Relaxed structures: P-3m1 MgBr2(0001) on Cmc21 Ag2GeS3(110)

10 cells of MgBr2(0001) on 3 of Ag2GeS3(110), with [1-100] along [1-10]; the film is strained by +3.0% and +0.9% in the plane and −0.8% along its normal. The learned potential PET-MAD placed the film on the substrate, for up to three pairs of terminations. DFT then relaxed up to 6 Å on each side of the interface, with the rest of the substrate held and the rest of the film rigid, and the same atoms of each slab alone.

The interface (48 Ag, 60 Br, 24 Ge, 30 Mg and 72 S atoms), relaxed in r2SCAN+rVV10:
234
Lattice="0 6.8199 0 -19.2909 0 0 0 0 56" pbc="T T F"
S -18.244 5.343 7.436
S -11.814 5.343 7.436
S -5.384 5.343 7.436
S -15.384 2.997 7.557
S -8.953 2.997 7.557
S -2.523 2.997 7.557
Ge -16.319 4.814 8.165
Ge -9.889 4.814 8.165
Ge -3.459 4.814 8.165
Ag -13.039 3.343 8.368
Ag -6.608 3.343 8.368
Ag -0.178 3.343 8.368
S -15.291 6.16 9.503
S -8.861 6.16 9.503
S -2.431 6.16 9.503
Ag -16.072 1.787 9.688
Ag -9.642 1.787 9.688
Ag -3.212 1.787 9.688
Ag -19.19 5.963 9.746
Ag -12.759 5.963 9.746
Ag -6.329 5.963 9.746
S -18.588 1.652 9.985
S -12.158 1.652 9.985
S -5.728 1.652 9.985
Ag -16.079 4.986 11.592
Ag -9.649 4.986 11.592
Ag -3.219 4.986 11.592
Ge -19.114 2.712 11.812
Ge -12.684 2.712 11.812
Ge -6.253 2.712 11.812
S -15.029 2.639 11.914
S -8.598 2.639 11.914
S -2.168 2.639 11.914
S -18.575 4.818 11.906
S -12.145 4.818 11.906
S -5.715 4.818 11.906
S -18.231 1.642 13.63
S -11.8 1.642 13.63
S -5.37 1.642 13.63
Ge -15.894 1.574 13.744
Ge -9.464 1.574 13.744
Ge -3.034 1.574 13.744
S -15.361 6.287 13.671
S -8.93 6.287 13.671
S -2.5 6.287 13.671
Ag -12.869 6.16 13.971
Ag -6.439 6.16 13.971
Ag -0.008 6.16 13.971
S -15.361 2.637 15.564
S -8.93 2.637 15.564
S -2.5 2.637 15.564
Ag -12.869 2.433 15.819
Ag -6.439 2.433 15.819
Ag -0.008 2.433 15.819
Ag -16.084 5.096 15.751
Ag -9.654 5.096 15.751
Ag -3.224 5.096 15.751
S -18.576 4.892 16.006
S -12.146 4.892 16.006
S -5.715 4.892 16.006
Ag -16.084 1.369 17.599
Ag -9.654 1.369 17.599
Ag -3.224 1.369 17.599
Ge -19.109 5.955 17.826
Ge -12.679 5.955 17.826
Ge -6.249 5.955 17.826
S -18.576 1.242 17.899
S -12.146 1.242 17.899
S -5.715 1.242 17.899
S -15.016 5.887 17.94
S -8.585 5.887 17.94
S -2.155 5.887 17.94
S -18.231 4.874 19.636
S -11.8 4.874 19.636
S -5.37 4.874 19.636
S -15.361 2.7 19.676
S -8.93 2.7 19.676
S -2.5 2.7 19.676
Ge -15.894 4.806 19.75
Ge -9.464 4.806 19.75
Ge -3.034 4.806 19.75
Ag -12.869 2.572 19.976
Ag -6.439 2.572 19.976
Ag -0.008 2.572 19.976
S -15.361 5.869 21.569
S -8.93 5.869 21.569
S -2.5 5.869 21.569
Ag -16.084 1.508 21.756
Ag -9.654 1.508 21.756
Ag -3.224 1.508 21.756
Ag -12.869 5.666 21.824
Ag -6.439 5.666 21.824
Ag -0.008 5.666 21.824
S -18.576 1.305 22.011
S -12.146 1.305 22.011
S -5.715 1.305 22.011
Ag -16.084 4.602 23.605
Ag -9.654 4.602 23.605
Ag -3.224 4.602 23.605
Ge -19.109 2.368 23.831
Ge -12.679 2.368 23.831
Ge -6.249 2.368 23.831
S -15.016 2.3 23.945
S -8.585 2.3 23.945
S -2.155 2.3 23.945
S -18.576 4.475 23.904
S -12.146 4.475 23.904
S -5.715 4.475 23.904
S -5.362 1.29 25.643
S -8.914 5.949 25.647
S -2.453 5.947 25.639
S -18.237 1.313 25.668
S -11.809 1.31 25.661
S -15.37 5.955 25.683
Ge -15.895 1.248 25.768
Ge -9.466 1.233 25.758
Ge -3.018 1.226 25.761
Ag -19.25 5.747 26.014
Ag -12.876 5.77 25.979
Ag -6.431 5.756 25.996
S -2.511 2.244 27.619
S -15.386 2.309 27.607
S -8.958 2.256 27.61
Ag -6.443 2.237 27.795
Ag -9.488 4.759 27.778
Ag -3.002 4.767 27.774
Ag -19.28 2.186 27.904
Ag -12.879 2.253 27.852
Ag -15.903 4.834 27.885
S -5.542 4.602 28.04
S -18.441 4.601 28.104
S -12.021 4.657 28.07
Ag -9.729 0.493 29.26
Ag -3.403 0.522 29.252
Ag -16.295 0.636 29.259
Ge -6.63 5.948 29.334
Ge -0.234 5.946 29.407
Ge -13.032 6.062 29.366
S -5.774 0.992 29.912
S -12.074 1.06 29.936
S -18.642 0.961 30.043
S -8.519 5.304 30.07
S -2.159 5.353 30.095
S -14.949 5.533 30.126
Br -18.617 3.303 33.223
Br -14.759 3.264 33.223
Br -10.898 3.293 33.223
Br -7.037 3.288 33.233
Br -3.183 3.277 33.228
Br -16.695 6.69 33.244
Br -12.835 6.667 33.272
Br -8.98 6.724 33.282
Br -5.097 6.668 33.261
Br -1.248 6.712 33.285
Mg -16.686 2.145 34.706
Mg -12.831 2.144 34.709
Mg -5.109 2.148 34.713
Mg -8.972 2.157 34.724
Mg -1.251 2.154 34.721
Mg -14.765 5.544 34.718
Mg -18.613 5.565 34.732
Mg -10.904 5.557 34.738
Mg -7.039 5.555 34.727
Mg -3.179 5.553 34.735
Br -18.605 1.026 36.2
Br -14.763 1.005 36.188
Br -10.909 1.023 36.202
Br -7.032 1.015 36.195
Br -3.184 1.017 36.201
Br -16.687 4.413 36.191
Br -12.834 4.402 36.195
Br -8.971 4.418 36.198
Br -5.11 4.41 36.2
Br -1.251 4.414 36.199
Br -18.616 3.259 39.435
Br -14.758 3.259 39.435
Br -10.9 3.259 39.435
Br -7.042 3.259 39.435
Br -3.183 3.259 39.435
Br -16.687 6.669 39.435
Br -12.829 6.669 39.435
Br -8.971 6.669 39.435
Br -5.113 6.669 39.435
Br -1.254 6.669 39.435
Mg -16.687 2.123 40.908
Mg -12.829 2.123 40.908
Mg -8.971 2.123 40.908
Mg -5.112 2.123 40.908
Mg -1.254 2.123 40.908
Mg -18.616 5.533 40.908
Mg -14.758 5.533 40.908
Mg -10.9 5.533 40.908
Mg -7.042 5.533 40.908
Mg -3.183 5.533 40.908
Br -18.616 0.987 42.381
Br -14.758 0.987 42.381
Br -10.9 0.987 42.381
Br -7.042 0.987 42.381
Br -3.184 0.987 42.381
Br -16.687 4.397 42.381
Br -12.829 4.397 42.381
Br -8.971 4.397 42.381
Br -5.113 4.397 42.381
Br -1.255 4.397 42.381
Br -18.623 3.254 45.625
Br -14.764 3.254 45.625
Br -10.906 3.254 45.625
Br -7.048 3.254 45.625
Br -3.19 3.254 45.625
Br -16.694 6.664 45.625
Br -12.835 6.664 45.625
Br -8.977 6.664 45.625
Br -5.119 6.664 45.625
Br -1.261 6.664 45.625
Mg -16.696 2.119 47.097
Mg -12.838 2.119 47.097
Mg -8.979 2.119 47.097
Mg -5.121 2.119 47.097
Mg -1.263 2.119 47.097
Mg -18.625 5.529 47.097
Mg -14.767 5.529 47.097
Mg -10.909 5.529 47.097
Mg -7.051 5.529 47.097
Mg -3.192 5.529 47.097
Br -18.622 0.98 48.578
Br -14.764 0.98 48.578
Br -10.905 0.98 48.578
Br -7.047 0.98 48.578
Br -3.189 0.98 48.578
Br -16.693 4.39 48.578
Br -12.835 4.39 48.578
Br -8.976 4.39 48.578
Br -5.118 4.39 48.578
Br -1.26 4.39 48.578

The strained slab of P-3m1 MgBr2(0001) alone (60 Br and 30 Mg atoms), relaxed in r2SCAN+rVV10:
90
Lattice="0 6.8199 0 -19.2909 0 0 0 0 28.8" pbc="T T F"
Br -18.615 3.274 6.736
Br -14.757 3.274 6.736
Br -10.899 3.274 6.736
Br -7.04 3.274 6.736
Br -3.182 3.274 6.736
Br -16.686 6.684 6.736
Br -12.828 6.684 6.736
Br -8.97 6.684 6.736
Br -5.111 6.684 6.736
Br -1.253 6.684 6.736
Mg -16.687 2.139 8.216
Mg -12.829 2.139 8.216
Mg -8.971 2.139 8.216
Mg -5.112 2.139 8.216
Mg -1.254 2.139 8.216
Mg -18.616 5.549 8.216
Mg -14.758 5.549 8.216
Mg -10.9 5.549 8.216
Mg -7.042 5.549 8.216
Mg -3.183 5.549 8.216
Br -18.614 1.001 9.684
Br -14.756 1.001 9.684
Br -10.898 1.001 9.684
Br -7.04 1.001 9.684
Br -3.182 1.001 9.684
Br -16.685 4.411 9.684
Br -12.827 4.411 9.684
Br -8.969 4.411 9.684
Br -5.111 4.411 9.684
Br -1.253 4.411 9.684
Br -18.615 3.266 12.921
Br -14.757 3.266 12.921
Br -10.899 3.266 12.921
Br -7.04 3.266 12.921
Br -3.182 3.266 12.921
Br -16.686 6.676 12.921
Br -12.828 6.676 12.921
Br -8.97 6.676 12.921
Br -5.111 6.676 12.921
Br -1.253 6.676 12.921
Mg -16.686 2.13 14.395
Mg -12.828 2.13 14.395
Mg -8.969 2.13 14.395
Mg -5.111 2.13 14.395
Mg -1.253 2.13 14.395
Mg -18.615 5.54 14.395
Mg -14.757 5.54 14.395
Mg -10.898 5.54 14.395
Mg -7.04 5.54 14.395
Mg -3.182 5.54 14.395
Br -18.615 0.994 15.868
Br -14.757 0.994 15.868
Br -10.899 0.994 15.868
Br -7.041 0.994 15.868
Br -3.182 0.994 15.868
Br -16.686 4.404 15.868
Br -12.828 4.404 15.868
Br -8.97 4.404 15.868
Br -5.112 4.404 15.868
Br -1.253 4.404 15.868
Br -18.621 3.261 19.112
Br -14.763 3.261 19.112
Br -10.905 3.261 19.112
Br -7.047 3.261 19.112
Br -3.189 3.261 19.112
Br -16.692 6.671 19.112
Br -12.834 6.671 19.112
Br -8.976 6.671 19.112
Br -5.118 6.671 19.112
Br -1.26 6.671 19.112
Mg -16.695 2.126 20.583
Mg -12.836 2.126 20.583
Mg -8.978 2.126 20.583
Mg -5.12 2.126 20.583
Mg -1.262 2.126 20.583
Mg -18.624 5.535 20.583
Mg -14.765 5.535 20.583
Mg -10.907 5.535 20.583
Mg -7.049 5.535 20.583
Mg -3.191 5.535 20.583
Br -18.62 0.987 22.064
Br -14.762 0.987 22.064
Br -10.904 0.987 22.064
Br -7.046 0.987 22.064
Br -3.188 0.987 22.064
Br -16.691 4.397 22.064
Br -12.833 4.397 22.064
Br -8.975 4.397 22.064
Br -5.117 4.397 22.064
Br -1.259 4.397 22.064
